Relaxed point defects in BiNbO4 (P-1)

Each is one defect in a periodic cell, named by the atoms that it adds and removes. Nearby atoms may have rearranged, and its site needn't be the most stable one. Unless it was free, the lattice is the bulk crystal's, which may come from another functional.

One interstitial Na atom (Bi24NaNb24O96, charge +1), relaxed in r2SCAN:
145
Lattice="0.025 9.3629 7.7623 11.0982 1.1603 7.9202 11.0455 5.3889 -7.6738" pbc="T T T"
O 10.864 7.271 -4.9
Bi 9.601 5.185 -4.763
O 7.493 3.869 -4.258
O 11.289 5.201 -2.633
Bi 12.581 7.071 -2.645
Nb 7.083 4.085 -2.44
O 8.347 5.882 -2.441
O 13.952 5.492 -2.325
O 5.898 2.646 -2.166
O 11.455 10.08 -2.07
O 8.778 3.41 -1.652
Nb 4.11 1.943 -1.34
O 10.743 7.574 -1.252
Nb 9.668 9.311 -1.294
O 16.285 7.31 -1.207
Nb 15.187 9.042 -1.237
O 8.056 8.316 -1.015
O 13.616 7.974 -0.865
Bi 9.844 5.596 -0.844
Bi 15.499 5.31 -0.74
O 12.144 4.4 -0.276
O 6.598 4.721 -0.35
O 12.129 12.142 -0.282
O 4.428 2.385 0.458
O 9.993 9.741 0.498
O 15.544 9.47 0.551
Bi 1.183 1.472 0.995
Bi 6.746 8.832 1.033
O 8.539 6.167 1.123
Bi 17.77 8.272 1.119
Bi 12.267 8.569 1.092
O 14.095 5.869 1.185
O 14.078 13.549 1.194
O 19.639 5.61 1.288
Nb 6.936 5.148 1.447
O 5.851 6.863 1.436
Nb 12.49 4.871 1.505
O 16.921 6.291 1.532
O 11.399 6.584 1.481
Nb 12.483 12.531 1.525
O 11.395 14.258 1.508
O 7.829 3.392 1.817
O 2.266 3.723 1.788
O 7.838 11.029 1.807
O 18.821 10.481 1.899
O 13.372 10.771 1.862
O 10.707 4.169 2.332
O 5.164 4.443 2.284
O 10.706 11.825 2.341
O 16.218 11.57 2.386
Nb 3.982 2.995 2.549
O 2.716 1.208 2.574
Nb 9.533 2.716 2.599
O 8.27 8.573 2.609
Nb 20.518 9.822 2.639
Nb 9.539 10.359 2.6
O 19.334 8.033 2.698
O 13.799 8.303 2.652
Nb 15.07 10.091 2.657
O 5.348 9.17 2.836
O 5.326 1.55 2.859
O 16.41 8.63 2.944
O 10.879 8.906 2.898
Bi 9.628 6.872 3.015
Bi 4.104 7.167 2.96
Bi 15.157 6.602 3.075
Bi 15.161 14.25 3.064
O 7.487 5.582 3.522
O 1.885 5.899 3.494
Na 0.93 3.888 3.62
O 13.043 5.296 3.568
O 18.576 12.677 3.62
O 13.056 12.928 3.598
O 9.13 2.932 4.419
O 3.524 3.239 4.362
O 9.118 10.582 4.415
O 20.278 10.075 4.489
O 14.674 10.299 4.477
Bi 7.003 1.633 4.927
Bi 6.995 9.298 4.912
O 5.735 7.268 5.035
Bi 18.078 8.74 5.045
Bi 12.538 9.01 4.985
O 11.282 6.979 5.082
O 16.84 6.709 5.158
O 16.843 14.35 5.159
Nb 7.077 5.807 5.335
Nb 1.578 6.192 5.346
O 8.35 7.59 5.329
O 2.836 7.909 5.284
Nb 12.63 5.528 5.379
O 13.912 7.306 5.365
Nb 18.182 12.888 5.445
Nb 12.657 13.083 5.43
O 19.45 14.687 5.416
O 5.91 4.34 5.607
O 11.453 4.076 5.663
O 17.005 11.438 5.726
O 11.476 11.645 5.664
O 8.77 5.125 6.122
O 3.264 5.421 6.087
O 14.33 4.853 6.172
O 19.878 12.226 6.232
O 14.337 12.446 6.228
O 10.779 1.672 6.549
Nb 9.669 3.369 6.486
O 10.75 9.283 6.502
O 5.243 9.598 6.457
Nb 9.668 10.998 6.491
O 16.34 8.998 6.567
Nb 15.239 10.701 6.567
O 2.536 10.3 6.727
O 8.079 2.339 6.811
O 8.062 10.004 6.818
Bi 15.443 7.024 6.939
Bi 9.871 7.316 6.89
Bi 4.377 7.628 6.865
O 13.63 9.695 6.88
Bi 20.951 14.452 7.017
O 12.196 6.191 7.444
O 6.607 6.458 7.424
O 17.742 13.527 7.552
O 10 3.8 8.282
O 10.022 11.451 8.275
O 15.592 11.136 8.357
Bi 6.745 10.583 8.8
O 8.57 7.864 8.905
Bi 12.309 10.329 8.871
O 14.143 7.616 8.972
Nb 12.516 6.675 9.205
Nb 6.946 6.888 9.219
O 11.418 8.336 9.234
O 5.867 8.598 9.196
Nb 18.07 13.945 9.356
O 13.408 12.47 9.651
O 10.699 5.882 10.01
O 16.285 13.244 10.163
O 13.829 10.017 10.444
O 8.281 10.288 10.362
Nb 15.104 11.796 10.441
O 10.902 10.628 10.666
Bi 9.635 8.599 10.789
O 14.708 12.024 12.257
Bi 12.551 10.775 12.77
O 11.309 8.763 12.911

One interstitial B atom (BBi12Nb12O48, charge +3), loosely relaxed in r2SCAN:
73
Lattice="5.5371 -7.927 0.0906 5.5103 -1.987 -7.718 11.0714 7.1003 0.1116" pbc="T T T"
O 10.211 -7.042 -7.426
O 15.528 0.111 -7.186
O 9.997 0.372 -7.213
B 10.905 -5.908 -7.146
Bi 17.737 -1.122 -6.75
O 14.062 -3.44 -6.663
Bi 6.789 -0.67 -6.732
O 8.498 -3.153 -6.57
Bi 12.235 -0.837 -6.641
O 14.092 4.119 -6.571
O 5.799 -2.564 -6.367
Nb 6.969 -4.257 -6.306
O 16.919 -3.071 -6.201
O 11.374 -2.84 -6.208
Nb 12.465 3.175 -6.199
O 7.815 -6.01 -5.962
Nb 12.641 -4.341 -5.95
O 13.323 1.367 -5.895
O 13.395 -6.207 -5.84
O 10.69 -5.425 -5.825
O 16.215 2.192 -5.363
O 10.707 2.452 -5.404
Nb 15.07 0.712 -5.293
O 19.36 -1.388 -5.158
Nb 9.527 1.015 -5.172
Nb 9.399 -6.848 -5.081
O 8.256 -0.784 -5.1
O 13.747 -1.067 -5.021
O 5.313 -0.236 -4.965
O 16.378 -0.742 -4.784
O 10.87 -0.484 -4.824
Bi 15.169 4.797 -4.707
Bi 9.575 -2.461 -4.645
Bi 15.262 -2.654 -4.475
O 7.457 -3.767 -4.214
O 13.003 3.599 -4.198
O 13.006 -4.046 -4.108
O 9.171 -6.357 -3.344
O 14.667 0.925 -3.334
O 9.158 1.217 -3.321
Bi 12.523 -0.398 -2.913
Bi 6.901 -7.669 -2.791
Bi 6.995 -0.076 -2.84
O 11.321 -2.331 -2.654
O 16.787 -2.606 -2.618
O 5.754 -2.081 -2.623
O 2.779 -1.447 -2.568
Nb 7.056 -3.569 -2.407
O 13.944 -2.031 -2.369
O 8.346 -1.775 -2.371
Nb 12.615 3.842 -2.356
O 5.952 -5.087 -2.246
O 11.419 -5.22 -2.058
Nb 12.617 -3.788 -2.148
O 11.445 2.409 -2.089
O 8.733 -4.216 -1.552
O 14.342 3.164 -1.644
O 8.804 3.439 -1.628
Nb 15.147 1.356 -1.512
O 5.259 0.301 -1.316
Nb 9.65 1.641 -1.335
Nb 9.667 -5.933 -1.205
O 10.806 -0.007 -1.178
O 16.316 -0.307 -1.141
Bi 4.231 -1.576 -0.966
O 8.066 0.668 -0.959
O 2.582 0.878 -1.032
Bi 9.908 -1.988 -0.819
O 13.673 0.406 -0.833
Bi 9.915 5.641 -0.804
O 12.196 4.485 -0.304
O 6.311 -3.225 -0.155
O 12.17 -3.205 -0.243

One interstitial B atom (BBi12Nb12O48, charge +1), loosely relaxed in r2SCAN:
73
Lattice="5.5371 -7.927 0.0906 5.5103 -1.987 -7.718 11.0714 7.1003 0.1116" pbc="T T T"
O 10.005 0.319 -7.302
O 10.003 -7.372 -7.199
O 15.353 0.172 -7.194
Bi 12.172 -8.5 -6.69
O 16.956 -3.063 -6.748
Bi 17.832 -1.045 -6.742
Bi 12.132 -0.766 -6.683
O 14.057 -3.462 -6.614
O 8.475 -3.2 -6.603
O 14.135 4.1 -6.486
O 11.239 -2.752 -6.401
O 5.776 -2.523 -6.28
Nb 12.49 -4.406 -6.247
Nb 6.904 -4.212 -6.221
Nb 12.575 3.143 -6.062
O 7.843 -5.937 -5.985
O 13.277 -6.173 -5.808
O 13.316 1.307 -5.656
O 10.632 2.397 -5.628
O 10.671 -5.158 -5.398
O 16.245 2.049 -5.294
Nb 9.541 -6.631 -5.217
O 8.229 -0.789 -5.193
Nb 9.437 0.974 -5.22
O 19.266 -1.345 -5.071
Nb 15.076 0.606 -5.079
O 13.588 -1.231 -4.944
O 16.368 -0.916 -4.921
O 5.314 -0.189 -4.911
O 10.82 -0.465 -4.84
Bi 15.961 -3.186 -4.719
Bi 9.569 -2.479 -4.72
Bi 4.079 -2.153 -4.717
O 7.431 -3.746 -4.21
O 12.92 -3.518 -4.227
B 13.565 -2.295 -4.057
O 13.069 3.501 -4.014
O 9.09 -6.478 -3.368
O 9.147 1.274 -3.402
O 14.795 0.834 -3.209
Bi 7.07 -7.722 -2.86
Bi 6.964 -0.056 -2.898
O 5.708 -2.07 -2.712
O 13.829 -1.977 -2.685
Bi 12.302 -0.093 -2.741
O 11.303 5.252 -2.688
O 11.295 -2.227 -2.533
Nb 7.064 -3.507 -2.356
O 8.309 -1.735 -2.375
O 2.817 -1.496 -2.426
O 11.407 -5.241 -2.242
Nb 12.686 3.808 -2.193
O 5.919 -4.992 -2.079
Nb 12.504 -3.753 -2.064
O 11.48 2.341 -2.01
O 8.838 3.531 -1.876
O 8.766 -4.226 -1.627
O 5.255 0.273 -1.351
O 14.346 3.094 -1.421
Nb 9.638 -5.973 -1.315
O 10.603 0.044 -1.301
Nb 9.555 1.77 -1.291
Nb 15.236 1.329 -1.232
O 16.421 -0.348 -1.07
O 8.072 -6.992 -0.965
O 7.954 0.804 -1.017
O 13.615 0.272 -0.896
Bi 9.968 5.631 -0.885
Bi 4.42 -1.679 -0.821
Bi 9.875 -1.951 -0.743
O 6.561 -2.882 -0.318
O 12.289 -3.377 -0.217
O 11.968 4.521 -0.238

One interstitial B atom (BBi12Nb12O48, charge +2, atomic moments summing to 0.9 μB), loosely relaxed in r2SCAN:
73
Lattice="5.5371 -7.927 0.0906 5.5103 -1.987 -7.718 11.0714 7.1003 0.1116" pbc="T T T"
O 10.197 -7.038 -7.41
O 15.507 0.147 -7.197
O 10.014 0.377 -7.224
B 10.891 -5.902 -7.137
Bi 17.708 -1.157 -6.778
O 14.055 -3.428 -6.656
Bi 12.259 -0.845 -6.659
Bi 6.775 -0.67 -6.744
O 8.504 -3.179 -6.571
O 14.083 4.132 -6.563
O 5.804 -2.563 -6.357
Nb 6.966 -4.261 -6.293
O 11.355 -2.827 -6.255
O 16.876 -3.079 -6.233
Nb 12.471 3.144 -6.162
O 7.816 -6.008 -5.958
Nb 12.638 -4.346 -5.939
O 13.383 -6.214 -5.833
O 10.681 -5.414 -5.818
O 13.316 1.375 -5.847
O 10.696 2.451 -5.399
Nb 15.093 0.693 -5.312
O 16.228 2.193 -5.341
O 19.358 -1.395 -5.162
Nb 9.527 0.996 -5.197
Nb 9.387 -6.858 -5.085
O 8.27 -0.799 -5.128
O 13.767 -1.075 -5.035
O 5.315 -0.236 -4.972
O 16.4 -0.771 -4.773
O 10.884 -0.497 -4.842
Bi 9.612 -2.465 -4.66
Bi 15.161 4.794 -4.709
Bi 15.267 -2.672 -4.492
O 7.459 -3.77 -4.207
O 12.987 3.636 -4.189
O 12.975 -4.018 -4.124
O 9.158 -6.365 -3.346
O 14.691 0.911 -3.321
O 9.174 1.176 -3.338
Bi 12.513 -0.382 -2.904
Bi 6.882 -7.664 -2.785
Bi 7.017 -0.076 -2.84
O 11.293 -2.292 -2.669
O 16.776 -2.597 -2.6
O 5.753 -2.082 -2.623
O 2.771 -1.438 -2.555
Nb 7.056 -3.565 -2.403
O 13.922 -2.017 -2.353
O 8.344 -1.777 -2.354
Nb 12.618 3.859 -2.333
O 5.965 -5.096 -2.228
O 11.395 -5.208 -2.088
Nb 12.597 -3.763 -2.119
O 11.463 2.402 -2.098
O 14.353 3.175 -1.653
O 8.818 3.432 -1.692
O 8.72 -4.224 -1.541
Nb 15.144 1.359 -1.523
Nb 9.654 1.676 -1.367
O 5.275 0.309 -1.327
Nb 9.674 -5.926 -1.219
O 16.331 -0.315 -1.096
O 10.85 -0.003 -1.138
Bi 4.244 -1.558 -0.961
O 8.084 0.656 -0.973
O 2.596 0.869 -1.022
Bi 9.932 -1.96 -0.797
O 13.679 0.398 -0.831
Bi 9.889 5.644 -0.796
O 12.186 4.48 -0.296
O 6.294 -3.226 -0.156
O 12.191 -3.234 -0.233

One interstitial C atom (Bi12CNb12O48, charge +2), loosely relaxed in r2SCAN:
73
Lattice="5.5371 -7.927 0.0906 5.5103 -1.987 -7.718 11.0714 7.1003 0.1116" pbc="T T T"
O 10.103 -6.725 -7.516
C 11.387 -6.555 -7.515
O 15.547 0.12 -7.2
O 9.894 0.323 -7.193
Bi 17.809 -1.087 -6.66
Bi 12.25 -0.876 -6.705
Bi 6.917 -0.657 -6.727
O 13.991 -3.559 -6.6
O 8.496 -3.104 -6.626
O 19.56 -3.708 -6.519
O 5.725 -2.637 -6.396
Nb 6.943 -4.203 -6.349
O 11.388 -2.841 -6.283
O 16.857 -3.058 -6.24
Nb 12.461 3.185 -6.179
O 7.835 -5.982 -5.97
O 13.352 1.423 -5.916
Nb 12.543 -4.477 -5.821
O 13.37 -6.277 -5.723
O 10.696 2.449 -5.415
O 10.672 -5.159 -5.283
Nb 15.082 0.687 -5.327
O 16.284 2.1 -5.332
Nb 9.485 -6.632 -5.096
O 19.323 -1.313 -5.079
O 13.779 -1.092 -5.121
Nb 9.565 0.965 -5.129
O 10.804 -8.114 -5.012
O 8.329 -0.78 -4.909
O 16.376 -0.763 -4.792
O 10.937 -0.481 -4.823
Bi 9.67 -2.519 -4.707
Bi 15.139 4.923 -4.736
Bi 15.236 -2.704 -4.586
O 7.537 -3.773 -4.268
O 12.945 3.674 -4.233
O 13.036 -4.011 -4.062
O 14.61 0.895 -3.373
O 9.119 -6.419 -3.307
O 9.173 1.26 -3.296
Bi 6.957 -7.663 -2.855
Bi 12.447 -0.412 -2.863
Bi 7.009 -0.085 -2.826
O 16.769 -2.579 -2.614
O 11.28 -2.356 -2.645
O 5.774 -2.103 -2.646
Nb 7.129 -3.564 -2.488
O 2.771 -1.43 -2.5
Nb 12.581 3.883 -2.372
O 5.929 -5.014 -2.267
O 13.873 -2.012 -2.285
O 8.28 -1.779 -2.251
Nb 12.599 -3.788 -2.088
O 11.444 2.405 -2.112
O 11.442 -5.265 -2.045
O 14.336 3.201 -1.79
O 8.775 -4.21 -1.593
Nb 15.113 1.375 -1.615
O 8.79 3.446 -1.585
O 5.212 0.243 -1.286
Nb 9.678 1.656 -1.339
Nb 9.665 -5.978 -1.22
O 16.288 -0.226 -1.153
O 10.77 -0.032 -1.226
O 8.044 -6.952 -0.996
Bi 4.281 -1.727 -0.927
O 8.079 0.666 -0.944
O 13.656 0.499 -0.838
Bi 15.445 -2.207 -0.718
Bi 9.864 -2.003 -0.739
O 12.201 4.444 -0.323
O 12.102 -3.223 -0.223
O 6.325 -3.384 -0.083

One interstitial C atom (Bi12CNb12O48, charge +4), loosely relaxed in r2SCAN:
73
Lattice="5.5371 -7.927 0.0906 5.5103 -1.987 -7.718 11.0714 7.1003 0.1116" pbc="T T T"
O 10.182 -6.925 -7.418
O 15.563 0.103 -7.208
O 10.01 0.383 -7.21
C 10.878 -5.906 -7.097
Bi 17.707 -1.15 -6.818
Bi 12.248 -0.866 -6.656
Bi 6.818 -0.702 -6.75
O 14.082 -3.431 -6.621
O 8.493 -3.156 -6.565
O 14.079 4.139 -6.578
O 5.81 -2.573 -6.38
Nb 6.978 -4.274 -6.321
O 16.903 -3.079 -6.199
O 11.381 -2.878 -6.194
Nb 12.464 3.172 -6.159
O 7.855 -6.012 -5.996
O 10.712 -5.475 -5.853
Nb 12.686 -4.322 -5.867
O 13.325 1.363 -5.947
O 13.406 -6.189 -5.839
Nb 15.088 0.699 -5.366
O 16.21 2.203 -5.373
O 10.711 2.452 -5.376
Nb 9.54 1.007 -5.201
O 19.315 -1.421 -5.112
O 8.262 -0.788 -5.116
Nb 9.326 -6.931 -5.041
O 13.753 -1.06 -5.027
O 5.307 -0.234 -5.007
O 16.38 -0.725 -4.783
O 10.875 -0.5 -4.84
Bi 15.173 4.754 -4.71
Bi 9.599 -2.452 -4.633
Bi 15.283 -2.637 -4.471
O 7.468 -3.803 -4.233
O 13.016 3.594 -4.204
O 13.043 -4.025 -4.059
O 14.643 0.938 -3.376
O 9.142 -6.363 -3.323
O 9.176 1.186 -3.327
Bi 12.525 -0.391 -2.924
Bi 6.878 -7.663 -2.78
Bi 7 -0.091 -2.838
O 11.305 -2.315 -2.656
O 16.789 -2.592 -2.608
O 5.769 -2.091 -2.59
O 2.777 -1.441 -2.609
Nb 7.066 -3.573 -2.455
O 8.358 -1.796 -2.4
Nb 12.606 3.856 -2.35
O 13.924 -2.018 -2.324
O 5.947 -5.084 -2.24
O 11.395 -5.187 -2.068
Nb 12.603 -3.755 -2.081
O 11.446 2.409 -2.114
O 14.351 3.19 -1.662
Nb 15.133 1.383 -1.614
O 8.785 3.427 -1.587
O 8.681 -4.236 -1.507
Nb 9.646 1.649 -1.389
O 5.29 0.327 -1.32
Nb 9.676 -5.922 -1.205
O 16.303 -0.269 -1.116
O 10.845 0.005 -1.136
Bi 4.178 -1.501 -0.98
O 8.098 0.631 -0.968
O 2.634 0.8 -1.008
Bi 9.913 -1.964 -0.81
O 13.689 0.452 -0.842
Bi 9.909 5.682 -0.776
O 12.218 4.481 -0.323
O 12.128 -3.184 -0.228
O 6.232 -3.301 -0.084

One interstitial C atom (Bi12CNb12O48), loosely relaxed in r2SCAN:
73
Lattice="5.5371 -7.927 0.0906 5.5103 -1.987 -7.718 11.0714 7.1003 0.1116" pbc="T T T"
O 9.991 -7.25 -7.285
O 9.912 0.277 -7.268
O 15.462 0.137 -7.242
Bi 12.204 -8.412 -6.669
O 8.535 -3.183 -6.678
Bi 12.239 -0.743 -6.745
O 19.512 -3.73 -6.578
Bi 17.72 -0.974 -6.625
O 5.779 -2.504 -6.425
Nb 6.945 -4.178 -6.344
O 11.585 -2.77 -6.29
O 14.506 -4.167 -6.205
Nb 12.246 3.23 -6.238
C 15.529 -5.149 -6.091
Nb 12.422 -4.559 -6.146
O 16.922 -2.915 -6.086
O 7.777 -5.96 -5.941
O 13.201 1.464 -5.893
O 13.133 -6.388 -5.728
O 10.672 -5.203 -5.517
O 16.15 2.245 -5.471
Nb 9.481 -6.697 -5.175
O 13.798 -1.025 -5.223
O 8.233 -0.805 -5.185
Nb 14.965 0.806 -5.188
Nb 9.43 0.948 -5.217
O 19.316 -1.318 -5.099
O 5.307 -0.174 -4.959
O 10.855 -0.435 -4.914
O 10.618 2.75 -4.904
O 16.379 -0.601 -4.784
Bi 15.049 4.827 -4.811
Bi 9.608 -2.452 -4.706
Bi 15.177 -2.588 -4.421
O 7.475 -3.768 -4.265
O 13.024 3.66 -4.214
O 12.946 -3.963 -4.144
O 9.144 -6.404 -3.37
O 14.631 1 -3.342
O 9.057 1.185 -3.322
Bi 7.01 -0.066 -2.879
Bi 6.939 -7.694 -2.823
Bi 12.513 -0.285 -2.799
O 11.251 -2.328 -2.716
O 5.792 -2.104 -2.688
O 16.817 -2.606 -2.621
O 8.427 -1.771 -2.607
O 2.796 -1.457 -2.453
Nb 7.122 -3.546 -2.421
O 13.92 -1.973 -2.384
Nb 12.612 3.853 -2.371
Nb 12.612 -3.815 -2.277
O 5.941 -4.985 -2.133
O 11.456 2.387 -2.109
O 11.484 -5.307 -2.047
O 8.882 -4.186 -1.687
O 8.809 3.441 -1.683
O 14.339 3.182 -1.642
Nb 9.654 -6.007 -1.274
O 5.203 0.22 -1.337
Nb 15.185 1.411 -1.251
Nb 9.651 1.642 -1.338
O 16.259 -0.314 -1.217
O 10.829 -0.005 -1.248
O 8.014 -6.935 -0.988
Bi 9.927 -2.035 -0.963
Bi 4.357 -1.763 -0.948
O 13.579 0.442 -0.925
O 8.098 0.541 -0.926
Bi 9.813 5.652 -0.777
O 12.175 -3.089 -0.378
O 6.835 -2.877 -0.29
O 12.149 4.445 -0.304

One interstitial C atom (Bi12CNb12O48, charge -2), loosely relaxed in r2SCAN:
73
Lattice="5.5371 -7.927 0.0906 5.5103 -1.987 -7.718 11.0714 7.1003 0.1116" pbc="T T T"
O 9.848 -7.215 -7.289
O 9.807 0.45 -7.254
O 15.773 0.265 -7.237
Bi 12.223 -8.378 -6.658
Bi 12.177 -0.639 -6.668
O 8.569 -3.246 -6.625
Bi 17.813 -1.101 -6.612
O 19.564 -3.681 -6.546
O 14.188 -3.889 -6.407
O 5.85 -2.485 -6.379
Nb 6.941 -4.176 -6.338
O 16.839 -3.076 -6.253
Nb 12.438 3.166 -6.272
Nb 12.424 -4.499 -6.202
O 11.456 -2.737 -6.171
O 13.453 1.46 -5.96
O 7.716 -6 -5.913
O 13.15 -6.344 -5.722
O 10.617 -5.194 -5.41
O 10.75 2.324 -5.434
O 16.223 2.272 -5.379
O 13.869 -1.061 -5.279
O 8.245 -0.826 -5.283
Nb 9.451 -6.647 -5.163
Nb 15.13 0.745 -5.192
Nb 9.406 0.992 -5.103
O 19.249 -1.351 -4.969
O 10.732 -8.136 -4.943
O 16.452 -0.729 -4.842
Bi 15.116 -2.777 -4.701
Bi 9.615 -2.464 -4.674
Bi 15.141 4.89 -4.737
O 10.616 -0.457 -4.588
O 7.419 -3.736 -4.249
O 12.99 3.655 -4.245
O 12.999 -4.06 -4.123
O 14.759 0.945 -3.369
O 9.088 -6.41 -3.337
O 9.025 1.333 -3.29
Bi 12.544 -0.381 -2.912
Bi 18.015 -0.59 -2.755
O 11.34 -2.387 -2.694
O 5.691 -2.067 -2.707
Bi 6.921 0.085 -2.713
O 16.811 -2.578 -2.614
O 8.339 -1.704 -2.467
O 2.79 -1.439 -2.495
Nb 7.055 -3.486 -2.427
O 13.906 -2.046 -2.355
Nb 12.612 3.869 -2.406
Nb 12.65 -3.873 -2.287
O 11.38 2.496 -2.199
O 5.915 -4.963 -2.133
O 11.447 -5.331 -2.011
O 8.773 -4.179 -1.7
O 14.334 3.176 -1.714
O 8.809 3.488 -1.594
O 10.943 -0.029 -1.471
O 5.049 0.242 -1.288
Nb 15.181 1.395 -1.261
Nb 9.572 -5.947 -1.238
O 16.255 -0.303 -1.2
Nb 9.741 1.607 -1.224
O 13.57 0.433 -1.023
O 7.962 -6.933 -0.946
Bi 9.884 -1.942 -0.892
Bi 4.305 -1.776 -0.939
Bi 9.874 5.594 -0.883
C 7.853 0.727 -0.745
O 12.149 -3.221 -0.252
O 6.608 -2.9 -0.307
O 12.203 4.471 -0.316
O 8.935 0.014 -0.224

One interstitial C atom (Bi12CNb12O48, charge -1, atomic moments summing to 0.8 μB), loosely relaxed in r2SCAN:
73
Lattice="5.5371 -7.927 0.0906 5.5103 -1.987 -7.718 11.0714 7.1003 0.1116" pbc="T T T"
O 9.908 -7.215 -7.266
O 9.926 0.394 -7.256
O 15.674 0.279 -7.218
Bi 12.223 -8.404 -6.66
O 8.547 -3.235 -6.632
Bi 17.797 -1.088 -6.596
Bi 12.14 -0.672 -6.609
O 19.572 -3.722 -6.529
O 14.16 -3.786 -6.417
O 5.835 -2.49 -6.367
Nb 6.922 -4.193 -6.325
Nb 12.432 3.173 -6.266
Nb 12.44 -4.495 -6.22
O 16.853 -3.067 -6.217
O 11.422 -2.746 -6.239
O 7.728 -5.999 -5.918
O 13.356 1.423 -5.88
O 13.216 -6.325 -5.777
O 10.632 -5.183 -5.414
O 16.203 2.257 -5.369
O 10.699 2.383 -5.429
Nb 9.463 -6.639 -5.163
O 13.845 -1.067 -5.229
O 8.251 -0.815 -5.244
Nb 15.085 0.745 -5.155
Nb 9.424 1.003 -5.123
O 19.271 -1.35 -4.999
O 10.759 -8.12 -4.9
O 16.42 -0.717 -4.826
O 10.752 -0.465 -4.762
Bi 15.12 -2.778 -4.66
Bi 9.593 -2.485 -4.698
Bi 15.132 4.88 -4.734
O 7.446 -3.75 -4.246
O 12.999 3.658 -4.226
O 12.98 -4.056 -4.133
O 9.086 -6.397 -3.34
O 14.734 0.952 -3.33
O 9.087 1.232 -3.302
Bi 12.553 -0.349 -2.851
Bi 6.943 -7.68 -2.844
Bi 6.865 -0.012 -2.831
O 11.314 -2.372 -2.679
O 5.714 -2.069 -2.712
O 16.813 -2.578 -2.603
O 8.346 -1.719 -2.486
O 2.782 -1.441 -2.466
Nb 7.079 -3.511 -2.417
Nb 12.622 3.877 -2.393
Nb 12.642 -3.863 -2.298
O 13.89 -2.026 -2.348
O 11.397 2.481 -2.192
O 5.92 -4.971 -2.142
O 11.433 -5.307 -2.043
O 8.792 -4.176 -1.668
O 14.339 3.182 -1.678
O 8.829 3.504 -1.652
O 10.948 -0.026 -1.381
O 5.043 0.222 -1.365
Nb 9.605 -5.958 -1.252
O 16.272 -0.296 -1.186
Nb 15.194 1.404 -1.236
Nb 9.768 1.652 -1.227
O 13.59 0.435 -0.965
O 7.974 -6.91 -0.936
Bi 9.899 -1.963 -0.908
Bi 4.309 -1.783 -0.921
C 7.828 0.761 -0.883
Bi 9.872 5.599 -0.887
O 6.627 -2.91 -0.32
O 8.821 0.058 -0.334
O 12.176 4.455 -0.299
O 12.139 -3.222 -0.245

One interstitial C atom (Bi12CNb12O48, charge +1, atomic moments summing to 0.8 μB), loosely relaxed in r2SCAN:
73
Lattice="5.5371 -7.927 0.0906 5.5103 -1.987 -7.718 11.0714 7.1003 0.1116" pbc="T T T"
O 9.976 -7.264 -7.28
O 15.533 0.11 -7.218
O 9.895 0.395 -7.231
Bi 12.126 -8.429 -6.727
O 8.572 -3.187 -6.667
Bi 17.705 -0.993 -6.694
Bi 12.219 -0.76 -6.701
O 19.692 -3.61 -6.551
Nb 6.958 -4.155 -6.327
O 14.452 -4.237 -6.253
O 11.597 -2.79 -6.302
O 5.802 -2.526 -6.342
Nb 12.575 3.349 -6.323
Nb 12.27 -4.657 -6.158
O 16.932 -2.969 -6.179
O 7.74 -5.97 -5.956
O 13.341 1.529 -5.923
O 12.909 -6.463 -5.738
C 15.058 -5.25 -5.692
O 10.502 -5.126 -5.539
O 16.229 2.214 -5.415
O 10.768 2.619 -5.431
Nb 9.403 -6.712 -5.176
O 13.799 -1.014 -5.185
O 8.135 -0.879 -5.178
Nb 9.306 0.771 -5.212
Nb 15.026 0.806 -5.211
O 19.281 -1.308 -5.04
O 10.864 -0.517 -4.872
O 5.26 -0.195 -4.948
Bi 4.098 -2.165 -4.755
O 16.407 -0.666 -4.78
Bi 9.613 -2.503 -4.699
Bi 15.246 -2.528 -4.429
O 7.484 -3.767 -4.253
O 12.885 -4.065 -4.169
O 13.025 3.687 -4.214
O 9.162 -6.393 -3.354
O 14.664 0.96 -3.342
O 9.144 1.143 -3.294
Bi 12.554 -0.286 -2.874
Bi 6.989 -7.655 -2.846
Bi 6.97 -0.055 -2.839
O 11.272 -2.331 -2.683
O 5.778 -2.059 -2.72
O 16.812 -2.57 -2.638
O 8.412 -1.743 -2.575
O 2.828 -1.431 -2.488
Nb 7.109 -3.538 -2.408
O 13.948 -2.004 -2.447
Nb 12.64 3.862 -2.376
Nb 12.63 -3.818 -2.34
O 5.934 -4.984 -2.155
O 11.441 2.447 -2.127
O 11.473 -5.258 -1.991
O 8.852 -4.162 -1.683
O 8.786 3.439 -1.666
O 14.337 3.179 -1.635
Nb 9.645 1.642 -1.359
O 5.227 0.258 -1.274
Nb 15.182 1.404 -1.266
Nb 9.653 -5.952 -1.243
O 16.314 -0.301 -1.179
O 10.878 0.029 -1.239
O 8.046 -6.927 -0.975
Bi 9.929 -1.947 -0.988
O 13.595 0.413 -0.952
Bi 4.355 -1.721 -0.916
O 8.107 0.551 -0.898
Bi 9.939 5.639 -0.853
O 12.157 -3.048 -0.294
O 6.721 -2.909 -0.316
O 12.148 4.527 -0.324
